Relaxed crystal structures

Nd6Mg3GeSe14 (P3), relaxed in r2SCAN:
{"group": "P3", "cell": {"a": 10.418, "c": 6.549}, "sites": [["Nd", "3d", 0.1634, 0.3822, 0.25], ["Nd", "3d", 0.8479, 0.6255, 0.7139], ["Mg", "1a", 0, 0, 0.0431], ["Mg", "1a", 0, 0, 0.5469], ["Mg", "1b", "1/3", "2/3", 0.6651], ["Ge", "1c", "2/3", "1/3", 0.138], ["Se", "3d", 0.2406, 0.1348, 0.3038], ["Se", "3d", 0.7561, 0.86, 0.8089], ["Se", "3d", 0.0778, 0.5598, 0.5021], ["Se", "3d", 0.9038, 0.4274, -0.0101], ["Se", "1b", "1/3", "2/3", 0.0433], ["Se", "1c", "2/3", "1/3", 0.5001]]}

Mg3Se2S (P63/mmc), relaxed in r2SCAN:
{"group": "P6_3/mmc", "cell": {"a": 11.35, "c": 6.325}, "sites": [["Mg", "2a", 0, 0, 0], ["Mg", "4f", "1/3", "2/3", 0.0036], ["Mg", "12i", 0.3257, 0, 0], ["S", "6h", 0.1086, 0.2172, 0.25], ["Se", "6h", 0.4451, 0.8902, 0.25], ["Se", "6h", 0.7796, 0.5592, 0.25]]}

Mg16Se13S3 (P63/mmc), relaxed in r2SCAN:
{"group": "P6_3/mmc", "cell": {"a": 15.244, "c": 6.364}, "sites": [["Mg", "2a", 0, 0, 0], ["Mg", "6g", 0.5, 0, 0], ["Mg", "12i", 0.2424, 0, 0], ["Mg", "12k", 0.2494, 0.4988, 0.0016], ["S", "6h", 0.0808, 0.1616, 0.25], ["Se", "2c", "1/3", "2/3", 0.25], ["Se", "6h", 0.5833, 0.1666, 0.25], ["Se", "6h", 0.8356, 0.6712, 0.25], ["Se", "12j", 0.0826, 0.4136, 0.25]]}

Mg16TeSe12S3 (P63/mmc), relaxed in r2SCAN:
{"group": "P6_3/mmc", "cell": {"a": 15.346, "c": 6.393}, "sites": [["Mg", "2a", 0, 0, 0], ["Mg", "6g", 0.5, 0, 0], ["Mg", "12i", 0.2419, 0, 0], ["Mg", "12k", 0.2457, 0.4914, -0.0032], ["S", "6h", 0.0806, 0.1612, 0.25], ["Te", "2c", "1/3", "2/3", 0.25], ["Se", "6h", 0.5821, 0.1642, 0.25], ["Se", "6h", 0.8371, 0.6742, 0.25], ["Se", "12j", 0.0811, 0.4109, 0.25]]}

MgHfSe3 (P6322), relaxed in r2SCAN:
{"group": "P6_322", "cell": {"a": 6.594, "c": 6.152}, "sites": [["Mg", "2b", 0, 0, 0.25], ["Hf", "2c", "1/3", "2/3", 0.25], ["Se", "6g", 0.3365, 0, 0]]}

MgHfSe3 (P-31m), relaxed in r2SCAN:
{"group": "P-31m", "cell": {"a": 6.577, "c": 6.356}, "sites": [["Mg", "1a", 0, 0, 0], ["Mg", "1b", 0, 0, 0.5], ["Hf", "2c", "1/3", "2/3", 0], ["Se", "6k", 0.3397, 0, 0.2447]]}

Mg3Se2S (P63/mmc), relaxed in HSE06:
{"group": "P6_3/mmc", "cell": {"a": 11.335, "c": 6.316}, "sites": [["Mg", "2a", 0, 0, 0], ["Mg", "4f", "1/3", "2/3", 0.0037], ["Mg", "12i", 0.3254, 0, 0], ["S", "6h", 0.1085, 0.217, 0.25], ["Se", "6h", 0.4452, 0.8904, 0.25], ["Se", "6h", 0.7796, 0.5592, 0.25]]}

Mg38TeSe31S6 (P-6), relaxed in r2SCAN:
{"group": "P-6", "cell": {"a": 16.683, "c": 6.384}, "sites": [["Mg", "2g", 0, 0, 0.2501], ["Mg", "6l", 0.151, 0.8986, 0.2492], ["Mg", "6l", 0.8471, 0.1018, 0.2498], ["Mg", "6l", 0.421, 0.0544, 0.2505], ["Mg", "6l", 0.5797, 0.9475, 0.249], ["Mg", "6l", 0.2045, 0.5173, 0.2545], ["Mg", "6l", 0.7902, 0.4755, 0.2503], ["S", "3j", 0.1186, 0.1349, 0], ["S", "3k", 0.8816, 0.8645, 0.5], ["Te", "1c", "1/3", "2/3", 0], ["Se", "1f", "2/3", "1/3", 0.5], ["Se", "3j", 0.7589, 0.7239, 0], ["Se", "3k", 0.2417, 0.2757, 0.5], ["Se", "3j", 0.2246, 0.3965, 0], ["Se", "3k", 0.7742, 0.6002, 0.5], ["Se", "3j", 0.3826, 0.2958, 0], ["Se", "3k", 0.621, 0.7052, 0.5], ["Se", "3j", 0.4381, 0.9326, 0], ["Se", "3k", 0.562, 0.0705, 0.5], ["Se", "3j", 0.5436, 0.1932, 0], ["Se", "3k", 0.4583, 0.8098, 0.5]]}

Mg32TeSe25S6 (P-6m2), relaxed in r2SCAN:
{"group": "P-6m2", "cell": {"a": 15.295, "c": 6.379}, "sites": [["Mg", "2g", 0, 0, 0.2492], ["Mg", "6n", 0.4999, 0.5001, 0.2504], ["Mg", "12o", 0.2429, 0.0015, 0.2493], ["Mg", "6n", 0.2456, 0.7544, 0.2533], ["Mg", "6n", 0.7504, 0.2496, 0.2517], ["S", "3j", 0.0806, 0.9194, 0], ["S", "3k", 0.9192, 0.0808, 0.5], ["Te", "1c", "1/3", "2/3", 0], ["Se", "1f", "2/3", "1/3", 0.5], ["Se", "3j", 0.5833, 0.4167, 0], ["Se", "3k", 0.4178, 0.5822, 0.5], ["Se", "3j", 0.8355, 0.1645, 0], ["Se", "3k", 0.1628, 0.8372, 0.5], ["Se", "6l", 0.0806, 0.4109, 0], ["Se", "6m", 0.9169, 0.5863, 0.5]]}

Mg32TeSe25S6 (P-6m2), relaxed in PBEsol:
{"group": "P-6m2", "cell": {"a": 15.229, "c": 6.356}, "sites": [["Mg", "2g", 0, 0, 0.2492], ["Mg", "6n", 0.4999, 0.5001, 0.2503], ["Mg", "12o", 0.2426, 0.0015, 0.2493], ["Mg", "6n", 0.2455, 0.7545, 0.2534], ["Mg", "6n", 0.7504, 0.2496, 0.2518], ["S", "3j", 0.0805, 0.9195, 0], ["S", "3k", 0.9193, 0.0807, 0.5], ["Te", "1c", "1/3", "2/3", 0], ["Se", "1f", "2/3", "1/3", 0.5], ["Se", "3j", 0.5833, 0.4167, 0], ["Se", "3k", 0.4176, 0.5824, 0.5], ["Se", "3j", 0.8353, 0.1647, 0], ["Se", "3k", 0.1626, 0.8374, 0.5], ["Se", "6l", 0.0805, 0.4107, 0], ["Se", "6m", 0.9172, 0.5866, 0.5]]}

Mg32TeSe25S6 (P3m1), relaxed in r2SCAN:
{"group": "P3m1", "cell": {"a": 16.78, "c": 6.765}, "sites": [["Mg", "1b", "1/3", "2/3", -0.02], ["Mg", "3d", 0.0842, 0.9158, 0.0173], ["Mg", "3d", 0.5832, 0.4168, 0.017], ["Mg", "3d", 0.8333, 0.1667, 0.0345], ["Mg", "6e", 0.0857, 0.4225, 0.016], ["Mg", "1c", "2/3", "1/3", 0.5161], ["Mg", "3d", 0.9143, 0.0857, 0.5163], ["Mg", "3d", 0.4223, 0.5777, 0.536], ["Mg", "3d", 0.1671, 0.8329, 0.5173], ["Mg", "6e", 0.9122, 0.5854, 0.5168], ["Te", "1b", "1/3", "2/3", 0.3944], ["Se", "3d", 0.0832, 0.9168, 0.3985], ["Se", "3d", 0.5831, 0.4169, 0.3977], ["S", "3d", 0.8336, 0.1664, 0.3993], ["Se", "6e", 0.0794, 0.414, 0.397], ["Se", "1c", "2/3", "1/3", 0.8961], ["Se", "3d", 0.9159, 0.0841, 0.8984], ["S", "3d", 0.4168, 0.5832, 0.8981], ["Se", "3d", 0.1686, 0.8314, 0.898], ["Se", "6e", 0.917, 0.5845, 0.8984]]}

Mg32TeSe25S6 (R3m), relaxed in r2SCAN:
{"group": "R3m", "cell": {"a": 15.383, "c": 18.848}, "sites": [["Mg", "9b", 0.1706, 0.0853, 0.0937], ["Mg", "9b", 0.8234, 0.9117, 0.9157], ["Mg", "9b", 0.833, 0.9165, 0.4181], ["Mg", "9b", 0.1678, 0.0839, 0.5866], ["Mg", "3a", 0, 0, 0.248], ["Mg", "3a", 0, 0, 0.7531], ["Mg", "9b", 0.3382, 0.1691, 0.4208], ["Mg", "9b", 0.6656, 0.8328, 0.587], ["Mg", "18c", 0.0002, 0.2468, 0.2508], ["Mg", "18c", 0.6681, 0.0833, 0.0863], ["Te", "3a", 0, 0, 0.0032], ["Se", "3a", 0, 0, 0.5028], ["S", "9b", 0.3312, 0.1656, 0.1695], ["Se", "9b", 0.6674, 0.8337, 0.3355], ["S", "9b", 0.8342, 0.9171, 0.1706], ["Se", "9b", 0.1678, 0.0839, 0.8352], ["Se", "18c", 0.0004, 0.2512, 0.0033], ["Se", "9b", 0.1666, 0.0833, 0.3348], ["Se", "9b", 0.8328, 0.9164, 0.6699], ["Se", "18c", -0.0008, 0.7485, 0.5028]]}
